Relaxed surfaces of YCu6Pd4Au2 (Immm)

Miller indices refer to the conventional cell with roughly a = 5.0 Å, b = 8.6 Å, c = 8.8 Å. A slab's termination, or an adsorbate's site, needn't be the most stable one. Unless it was free, the lattice is the bulk crystal's, which may come from another functional.

A (001) slab (4 Au, 12 Cu, 8 Pd and 2 Y atoms), relaxed in RPBE with the first 13 atoms held:
26
Lattice="5.1171 0 0 0 8.7278 0 0 0 22.9636" pbc="T T F"
Pd 2.559 1.554 6.425
Pd 2.559 7.174 6.425
Pd 0 2.93 6.516
Pd 0 5.798 6.516
Y 0 0 6.589
Au 2.559 4.364 7.401
Cu 2.559 0 8.537
Cu 1.279 2.182 8.664
Cu 3.838 2.182 8.664
Cu 1.279 6.546 8.664
Cu 3.838 6.546 8.664
Cu 0 4.364 8.791
Au 0 0 9.535
Pd 2.559 1.404 10.88
Pd 0 2.751 10.914
Y 2.559 4.364 10.876
Pd 0 5.977 10.914
Pd 2.559 7.324 10.88
Au 0 0 12.434
Cu 0 4.364 13.041
Cu 1.297 2.197 13.149
Cu 3.82 2.197 13.149
Cu 1.297 6.531 13.149
Cu 3.82 6.531 13.149
Cu 2.559 0 13.153
Au 2.559 4.364 13.9

A (001) slab (4 Au, 12 Cu, 8 Pd and 2 Y atoms), relaxed in RPBE with the first 13 atoms held:
26
Lattice="5.1171 0 0 0 8.7278 0 0 0 22.9636" pbc="T T F"
Au 2.559 4.364 6.533
Cu 2.559 0 7.265
Cu 1.294 2.194 7.284
Cu 3.823 2.194 7.284
Cu 1.294 6.534 7.284
Cu 3.823 6.534 7.284
Cu 0 4.364 7.405
Au 0 0 8.02
Pd 2.559 1.395 9.535
Pd 0 2.742 9.535
Y 2.559 4.364 9.535
Pd 0 5.985 9.535
Pd 2.559 7.333 9.535
Au 0 0 10.822
Cu 0 4.364 11.677
Cu 1.301 2.211 11.786
Cu 3.816 2.211 11.786
Cu 1.301 6.516 11.786
Cu 3.816 6.516 11.786
Cu 2.559 0 11.861
Au 2.559 4.364 13.088
Y 0 0 13.8
Pd 0 2.924 13.935
Pd 0 5.804 13.935
Pd 2.559 1.532 14.012
Pd 2.559 7.196 14.012

A (001) slab with O added as an adsorbate (4 Au, 12 Cu, 1 O, 8 Pd and 2 Y atoms), relaxed in RPBE with the first 13 atoms held:
27
Lattice="5.1171 0 0 0 8.7278 0 0 0 22.9636" pbc="T T F"
Au 2.559 4.364 6.533
Cu 2.559 0 7.265
Cu 1.294 2.194 7.284
Cu 3.823 2.194 7.284
Cu 1.294 6.534 7.284
Cu 3.823 6.534 7.284
Cu 0 4.364 7.405
Au 0 0 8.02
Pd 2.559 1.395 9.535
Pd 0 2.742 9.535
Y 2.559 4.364 9.535
Pd 0 5.985 9.535
Pd 2.559 7.333 9.535
Au 0.015 0 10.859
Cu 0.005 4.364 11.632
Cu 1.303 2.212 11.782
Cu 3.815 2.207 11.769
Cu 1.303 6.516 11.782
Cu 3.815 6.521 11.769
Cu 2.565 0 11.88
Au 2.577 4.364 13.035
Pd 5.083 2.984 13.886
Pd 5.083 5.744 13.886
Y 5.097 0 13.988
Pd 2.582 1.673 14.041
Pd 2.582 7.055 14.041
O 1.733 0 15.091

A (001) slab with O added as an adsorbate (4 Au, 12 Cu, 1 O, 8 Pd and 2 Y atoms), relaxed in RPBE with the first 13 atoms held:
27
Lattice="5.1171 0 0 0 8.7278 0 0 0 22.9636" pbc="T T F"
Au 2.559 4.364 6.533
Cu 2.559 0 7.265
Cu 1.294 2.194 7.284
Cu 3.823 2.194 7.284
Cu 1.294 6.534 7.284
Cu 3.823 6.534 7.284
Cu 0 4.364 7.405
Au 0 0 8.02
Pd 2.559 1.395 9.535
Pd 0 2.742 9.535
Y 2.559 4.364 9.535
Pd 0 5.985 9.535
Pd 2.559 7.333 9.535
Au 0 0.009 10.836
Cu 0 4.364 11.633
Cu 1.292 2.204 11.804
Cu 3.825 2.204 11.804
Cu 1.296 6.525 11.767
Cu 3.821 6.525 11.767
Cu 2.559 8.725 11.894
Au 2.559 4.366 12.973
Pd 0 5.745 13.886
Y 0 8.695 13.95
Pd 2.559 1.574 14.024
Pd 0 3.055 13.954
Pd 2.559 7.087 13.993
O 0 1.503 15.266

A (001) slab with CO added as an adsorbate (4 Au, 1 C, 12 Cu, 1 O, 8 Pd and 2 Y atoms), relaxed in RPBE with the first 13 atoms held:
28
Lattice="5.1171 0 0 0 8.7278 0 0 0 22.9636" pbc="T T F"
Au 2.559 4.364 6.533
Cu 2.559 0 7.265
Cu 1.294 2.194 7.284
Cu 3.823 2.194 7.284
Cu 1.294 6.534 7.284
Cu 3.823 6.534 7.284
Cu 0 4.364 7.405
Au 0 0 8.02
Pd 2.559 1.395 9.535
Pd 0 2.742 9.535
Y 2.559 4.364 9.535
Pd 0 5.985 9.535
Pd 2.559 7.333 9.535
Au 0 0.015 10.818
Cu 0 4.359 11.698
Cu 1.288 2.219 11.799
Cu 3.829 2.219 11.799
Cu 1.295 6.524 11.777
Cu 3.822 6.524 11.777
Cu 2.559 0.008 11.857
Au 2.559 4.376 13.009
Y 0 8.709 13.783
Pd 0 5.846 13.938
Pd 2.559 1.494 14.01
Pd 2.559 7.189 14.001
Pd 0 2.979 14.077
C 0 2.825 15.981
O 0 2.782 17.138

A (001) slab with CO added as an adsorbate (4 Au, 1 C, 12 Cu, 1 O, 8 Pd and 2 Y atoms), relaxed in RPBE with the first 13 atoms held:
28
Lattice="5.1171 0 0 0 8.7278 0 0 0 22.9636" pbc="T T F"
Au 2.559 4.364 6.533
Cu 2.559 0 7.265
Cu 1.294 2.194 7.284
Cu 3.823 2.194 7.284
Cu 1.294 6.534 7.284
Cu 3.823 6.534 7.284
Cu 0 4.364 7.405
Au 0 0 8.02
Pd 2.559 1.395 9.535
Pd 0 2.742 9.535
Y 2.559 4.364 9.535
Pd 0 5.985 9.535
Pd 2.559 7.333 9.535
Au 0 0 10.81
Cu 0 4.364 11.674
Cu 2.558 0 11.832
Cu 1.305 2.211 11.798
Cu 3.812 2.211 11.798
Cu 1.305 6.517 11.798
Cu 3.812 6.517 11.798
Au 2.558 4.364 13.092
Y 0 0 13.735
Pd 0 2.932 13.928
Pd 0 5.795 13.928
Pd 2.558 1.51 14.134
Pd 2.558 7.218 14.134
C 2.556 0 15.514
O 2.554 0 16.698
